Relaxed surfaces of SiHfTe2F16Cs12 (Cmmm)

Miller indices refer to the conventional cell with roughly a = 11.8 Å, b = 11.8 Å, c = 12.3 Å. A slab's termination, or an adsorbate's site, needn't be the most stable one. Unless it was free, the lattice is the bulk crystal's, which may come from another functional.

A (110) slab (24 Cs, 32 F, 2 Hf, 2 Si and 4 Te atoms), relaxed in r2SCAN+rVV10 with the first 28 atoms held:
64
Lattice="8.2546 0 0 0 12.1993 0 0 0 32.0321" pbc="T T F"
F 5.587 0 12.477
F 3.21 1.438 12.927
F 3.21 10.762 12.927
Cs 0.065 0 13.894
Hf 4.192 0 13.894
F 0.065 3.075 13.894
Cs 0.065 6.1 13.894
Te 4.192 6.1 13.894
F 0.065 9.124 13.894
F 5.175 1.438 14.861
F 5.175 10.762 14.861
F 2.797 0 15.312
Cs 2.525 3.18 15.589
Cs 2.525 9.02 15.589
Cs 6.782 3.128 16.444
Cs 6.782 9.071 16.444
F 7.173 0 16.828
F 0.965 1.211 17.173
F 0.965 10.989 17.173
Si 0.13 0 18.021
Cs 4.258 0 18.021
F 4.258 3.075 18.021
Te 0.13 6.1 18.021
Cs 4.258 6.1 18.021
F 4.258 9.124 18.021
F 7.55 1.211 18.869
F 7.55 10.989 18.869
F 1.342 0 19.214
Cs 6.657 3.02 8.25
Cs 6.657 9.179 8.25
F 7.035 0 8.53
F 0.857 1.204 8.873
F 0.857 10.995 8.873
Si 0.019 0 9.71
F 4.313 3.049 9.823
F 4.313 9.15 9.823
Cs 4.055 0 9.872
Cs 3.988 6.1 10.019
Te 7.862 6.1 9.97
F 7.43 1.211 10.561
F 7.43 10.989 10.561
F 1.213 0 10.93
Cs 1.641 3.124 11.219
Cs 1.641 9.076 11.219
Cs 5.909 3.187 12.265
Cs 5.909 9.013 12.265
Cs 1.793 3.142 19.574
Cs 1.793 9.058 19.574
Cs 5.896 3.091 20.592
Cs 5.896 9.108 20.592
F 5.557 0 20.954
F 3.211 1.411 21.434
F 3.211 10.788 21.434
Cs 0.153 0 21.914
Te 3.849 6.1 21.869
Cs 8.155 6.1 21.85
F 0.236 3.094 22.022
F 0.236 9.105 22.022
Hf 4.225 0 22.457
F 5.186 1.474 23.359
F 5.186 10.725 23.359
Cs 2.475 3.198 23.722
Cs 2.475 9.001 23.722
F 2.712 0 23.777

A (101) slab (36 Cs, 48 F, 3 Hf, 3 Si and 6 Te atoms), relaxed in r2SCAN+rVV10 with the first 42 atoms held:
96
Lattice="11.5814 0 0 0 16.9485 0 0 0 29.083" pbc="T T F"
F 0 4.162 12.297
Cs 3.413 14.66 12.334
Cs 8.168 14.66 12.334
Cs 2.895 2.042 12.424
Cs 8.686 2.042 12.424
Cs 2.895 10.516 12.424
Cs 8.686 10.516 12.424
Cs 2.377 6.372 12.514
Cs 9.204 6.372 12.514
F 5.791 16.871 12.551
F 0 1.18 13.318
F 1.19 16.077 13.701
F 10.391 16.077 13.701
Cs 0 13.136 13.989
Cs 5.791 4.774 14.097
Si 0 0 14.542
F 3.802 0 14.542
Hf 5.791 0 14.542
F 7.779 0 14.542
F 5.791 1.992 14.547
Te 0 8.474 14.542
Te 5.791 8.474 14.542
F 2.895 12.693 14.524
F 8.686 12.693 14.524
F 5.791 14.957 14.536
F 2.895 4.255 14.559
F 8.686 4.255 14.559
Cs 5.791 12.174 14.986
Cs 0 3.813 15.094
F 1.19 0.871 15.382
F 10.391 0.871 15.382
F 0 15.768 15.765
F 5.791 0.078 16.532
Cs 2.377 10.576 16.569
Cs 9.204 10.576 16.569
Cs 3.413 2.289 16.749
Cs 8.168 2.289 16.749
Cs 2.895 6.432 16.659
Cs 8.686 6.432 16.659
Cs 2.895 14.907 16.659
Cs 8.686 14.907 16.659
F 0 12.787 16.786
F 0.293 4.225 8.311
Cs 8.534 10.406 8.397
Cs 2.881 11.085 8.528
Cs 8.522 14.565 8.508
Cs 2.991 5.688 8.584
F 5.926 5.396 9.164
F 4.641 3.391 9.466
Cs 5.608 0.572 9.735
F 7.028 3.269 9.679
F 2.897 8.59 10.072
Te 11.303 12.501 10.073
Hf 11.538 4.076 10.249
Te 5.9 12.234 10.23
F 11.189 2.137 10.302
F 0.379 6.077 10.333
F 8.495 16.542 10.295
Si 5.834 4.196 10.359
F 9.633 4.507 10.357
F 8.715 8.567 10.378
F 1.946 3.89 10.49
Cs 11.575 8.79 10.52
F 2.975 16.781 10.617
Cs 5.857 7.985 10.706
Cs 0.155 16.367 10.724
F 4.585 5.138 11.12
F 6.938 5.049 11.327
F 5.662 3.039 11.617
F 5.662 13.91 17.466
F 6.938 11.899 17.756
F 4.585 11.811 17.963
Cs 0.155 0.582 18.359
Cs 5.857 8.964 18.377
F 2.975 0.168 18.466
Cs 11.575 8.159 18.563
F 1.946 13.058 18.593
F 8.715 8.381 18.705
F 0.379 10.872 18.75
F 9.633 12.442 18.726
Si 5.834 12.752 18.724
F 8.495 0.406 18.788
Hf 11.538 12.873 18.834
F 11.189 14.812 18.782
Te 5.9 4.714 18.853
Te 11.303 4.448 19.01
F 2.897 8.359 19.011
Cs 5.608 16.377 19.348
F 7.028 13.68 19.404
F 4.641 13.557 19.617
F 5.926 11.553 19.919
Cs 2.991 11.26 20.499
Cs 8.522 2.383 20.575
Cs 2.881 5.864 20.555
Cs 8.534 6.543 20.686
F 0.293 12.723 20.772

A (310) slab (36 Cs, 48 F, 3 Hf, 3 Si and 6 Te atoms), relaxed in r2SCAN+rVV10 with the first 39 atoms held:
96
Lattice="12.1993 0 0 0 18.3411 0 0 0 29.1343" pbc="T T F"
F 0 7.368 12.296
Cs 3.18 7.736 12.42
Cs 9.02 7.736 12.42
F 1.438 5.043 12.963
F 10.762 5.043 12.963
F 1.211 9.842 13.133
F 10.989 9.842 13.133
Cs 0 1.799 13.515
F 3.075 1.799 13.515
Cs 6.1 1.799 13.515
F 9.124 1.799 13.515
Si 0 10.969 13.515
Te 6.1 10.969 13.515
F 1.211 12.097 13.897
F 10.989 12.097 13.897
F 1.438 16.896 14.067
F 10.762 16.896 14.067
Cs 3.18 14.202 14.61
Cs 9.02 14.202 14.61
F 0 14.571 14.735
Cs 3.128 4.319 15.1
Cs 9.071 4.319 15.1
F 0 10.424 15.126
Cs 0 7.284 15.372
F 3.075 7.284 15.372
Cs 6.1 7.284 15.372
F 9.124 7.284 15.372
Hf 0 16.454 15.372
Te 6.1 16.454 15.372
F 0 4.143 15.619
Cs 3.128 10.248 15.645
Cs 9.071 10.248 15.645
F 0 18.338 16.01
Cs 3.18 0.365 16.135
Cs 9.02 0.365 16.135
F 1.438 16.012 16.678
F 10.762 16.012 16.678
F 1.211 2.471 16.848
F 10.989 2.471 16.848
F 0 0.356 8.553
F 1.199 17.011 9.839
F 11.001 17.011 9.839
Cs 0 8.997 9.938
Cs 6.1 8.685 10.005
F 3.128 9.349 10.091
F 9.071 9.349 10.091
Si 0 18.191 10.103
F 1.44 6.009 10.353
F 10.759 6.009 10.353
F 1.219 0.973 10.55
F 10.98 0.973 10.55
Cs 2.99 3.297 10.834
Cs 9.21 3.297 10.834
F 0 3.604 11.031
Cs 3.012 11.778 11.336
Cs 9.187 11.778 11.336
Hf 0 5.489 11.618
Cs 0 14.8 11.616
F 3.205 14.655 11.804
F 8.994 14.655 11.804
F 0 17.695 11.781
F 0 11.519 11.889
Cs 3.141 17.554 11.901
Cs 9.058 17.554 11.901
Te 6.1 5.23 12.016
Cs 6.1 14.496 11.997
Cs 0 12.61 17.078
Cs 6.1 12.833 17.071
Si 0 3.617 17.224
Te 6.1 3.149 17.301
F 2.993 12.889 17.308
F 9.206 12.889 17.308
F 1.215 4.726 17.619
F 10.984 4.726 17.619
F 1.408 9.883 17.951
F 10.791 9.883 17.951
Cs 3.047 7.125 18.344
Cs 9.153 7.125 18.344
Te 6.1 9.279 18.403
F 0 7.576 18.454
F 0 3.038 18.841
Cs 0 0.062 18.857
Cs 3.098 15.326 18.936
Cs 9.101 15.326 18.936
F 2.925 0.028 19.021
F 9.275 0.028 19.021
Cs 6.1 17.921 19.059
Hf 0 9.386 19.325
Cs 3.036 2.817 19.372
Cs 9.163 2.817 19.372
F 0 11.31 19.879
Cs 3.486 11.386 19.959
Cs 8.713 11.386 19.959
F 1.51 8.877 20.497
F 10.689 8.877 20.497
Te 6.1 14.284 20.542

A (010) slab (24 Cs, 32 F, 2 Hf, 2 Si and 4 Te atoms), relaxed in r2SCAN+rVV10 with the first 18 atoms held:
64
Lattice="11.7655 0 0 0 12.1993 0 0 0 27.4433" pbc="T T F"
F 0 1.211 12.276
F 0 10.989 12.276
F 5.883 0 13.074
Cs 5.883 3.18 13.463
Cs 5.883 9.02 13.463
Cs 2.941 0 13.981
Cs 8.824 0 13.981
F 2.941 3.075 13.981
F 8.824 3.075 13.981
Cs 2.941 6.1 13.981
Cs 8.824 6.1 13.981
F 2.941 9.124 13.981
F 8.824 9.124 13.981
Cs 0 3.18 14.499
Cs 0 9.02 14.499
F 0 0 14.887
F 5.883 1.211 15.686
F 5.883 10.989 15.686
Cs 2.728 0 8.417
Cs 9.037 0 8.417
F 3.088 3.07 8.358
F 8.677 3.07 8.358
F 3.088 9.129 8.358
F 8.677 9.129 8.358
Cs 2.72 6.1 8.561
Cs 9.046 6.1 8.561
Cs 5.883 3.095 8.675
Cs 5.883 9.104 8.675
F 5.883 0 9.054
F 0 1.186 9.881
F 0 11.013 9.881
Te 5.883 6.1 10.906
Si 0 0 11.095
F 1.702 0 11.119
Hf 5.883 0 11.082
F 10.063 0 11.119
F 4.494 1.423 11.061
F 7.271 1.423 11.061
Cs 2.193 3.114 11.059
Cs 9.573 3.114 11.059
Cs 2.193 9.085 11.059
Cs 9.573 9.085 11.059
F 4.494 10.777 11.061
F 7.271 10.777 11.061
Te 0 6.1 11.421
Te 5.883 6.1 16.293
Cs 3.743 3.111 16.848
Cs 8.022 3.111 16.848
Cs 3.743 9.088 16.848
Cs 8.022 9.088 16.848
Hf 0 0 16.889
F 4.184 0 16.858
Si 5.883 0 16.905
F 7.581 0 16.858
F 1.349 1.476 16.904
F 10.416 1.476 16.904
F 1.349 10.724 16.904
F 10.416 10.724 16.904
Te 0 6.1 17.057
F 5.883 1.22 18.069
F 5.883 10.979 18.069
F 0 0 18.894
Cs 0 3.113 19.083
Cs 0 9.086 19.083

A (001) slab (12 Cs, 16 F, 1 Hf, 1 Si and 2 Te atoms), relaxed in r2SCAN+rVV10 with the first 10 atoms held:
32
Lattice="8.2546 0 0 0.1302 8.2536 0 0 0 28.5793" pbc="T T F"
F 7.42 0.848 12.58
F 0.965 7.405 12.58
F 3.21 3.16 12.807
F 5.175 5.094 12.807
F 4.127 0 14.445
F 0.065 4.127 14.445
Cs 1.603 1.578 14.498
Cs 5.86 2.433 14.549
Cs 2.525 5.821 14.549
Cs 6.782 6.676 14.498
Cs 2.602 5.742 8.349
Cs 1.455 1.655 8.373
F 0.215 4.391 8.387
Cs 6.707 6.825 8.373
F 3.991 8.108 8.387
F 3.148 3.186 9.948
F 5.15 5.156 9.948
F 0.963 7.407 10.148
F 7.423 0.845 10.161
Cs 4.137 0.039 11.374
Si 8.252 0.002 11.377
F 1.216 1.191 11.365
F 5.594 2.703 11.419
Hf 4.213 4.106 11.368
Cs 8.28 4.117 11.374
F 2.808 5.534 11.402
F 7.175 7.057 11.365
Te 4.211 4.108 17.439
Cs 0.265 4.376 17.418
Cs 4.005 8.058 17.418
Te 8.079 0.178 17.503
Cs 6.124 2.165 19.827

A (110) slab (36 Cs, 48 F, 3 Hf, 3 Si and 6 Te atoms), relaxed in r2SCAN+rVV10 with the first 38 atoms held:
96
Lattice="8.2546 0 0 0 12.1993 0 0 0 40.2857" pbc="T T F"
F 2.797 0 15.312
Cs 2.525 3.18 15.589
Cs 2.525 9.02 15.589
Cs 6.782 3.128 16.444
Cs 6.782 9.071 16.444
F 7.173 0 16.828
F 0.965 1.211 17.173
F 0.965 10.989 17.173
Si 0.13 0 18.021
Cs 4.258 0 18.021
F 4.258 3.075 18.021
Te 0.13 6.1 18.021
Cs 4.258 6.1 18.021
F 4.258 9.124 18.021
F 7.55 1.211 18.869
F 7.55 10.989 18.869
F 1.342 0 19.214
Cs 1.733 3.128 19.599
Cs 1.733 9.071 19.599
Cs 5.99 3.18 20.454
Cs 5.99 9.02 20.454
F 5.718 0 20.731
F 3.34 1.438 21.181
F 3.34 10.762 21.181
Cs 0.195 0 22.148
Hf 4.323 0 22.148
F 0.195 3.075 22.148
Cs 0.195 6.1 22.148
Te 4.323 6.1 22.148
F 0.195 9.124 22.148
F 5.305 1.438 23.115
F 5.305 10.762 23.115
F 2.928 0 23.565
Cs 2.655 3.18 23.842
Cs 2.655 9.02 23.842
Cs 6.912 3.128 24.697
Cs 6.912 9.071 24.697
F 7.303 0 25.082
Cs 6.642 3.031 8.251
Cs 6.642 9.169 8.251
F 7.007 0 8.518
F 0.83 1.205 8.851
F 0.83 10.995 8.851
Si 8.253 0 9.692
F 4.32 3.057 9.848
F 4.32 9.142 9.848
Cs 4.067 0 9.896
Te 7.849 6.1 10
Cs 3.987 6.1 10.068
F 7.411 1.211 10.547
F 7.411 10.989 10.547
F 1.197 0 10.905
Cs 1.635 3.114 11.201
Cs 1.635 9.085 11.201
Cs 5.927 3.19 12.285
Cs 5.927 9.01 12.285
F 5.605 0 12.494
F 3.198 1.416 12.891
F 3.198 10.783 12.891
Cs 0.095 0 13.878
Hf 4.185 0 13.891
F 0.135 3.057 13.878
Cs 0.091 6.1 13.939
Te 4.188 6.1 13.948
F 0.135 9.142 13.878
F 5.152 1.445 14.862
F 5.152 10.754 14.862
F 1.082 1.216 25.405
F 1.082 10.984 25.405
Te 0.292 6.1 26.183
Cs 4.43 6.1 26.179
Si 0.269 0 26.258
Cs 4.442 0 26.318
F 4.455 3.032 26.285
F 4.455 9.167 26.285
F 7.695 1.199 27.142
F 7.695 11.001 27.142
F 1.512 0 27.421
Cs 1.954 3.145 27.795
Cs 1.954 9.054 27.795
Cs 6.039 3.082 28.848
Cs 6.039 9.117 28.848
F 5.717 0 29.24
F 3.356 1.405 29.671
F 3.356 10.794 29.671
Cs 0.054 6.1 30.021
Cs 0.321 0 30.118
Te 3.985 6.1 30.057
F 0.39 3.105 30.239
F 0.39 9.094 30.239
Hf 4.359 0 30.717
F 5.295 1.482 31.631
F 5.295 10.718 31.631
Cs 2.613 3.213 31.949
Cs 2.613 8.987 31.949
F 2.828 0 32.015
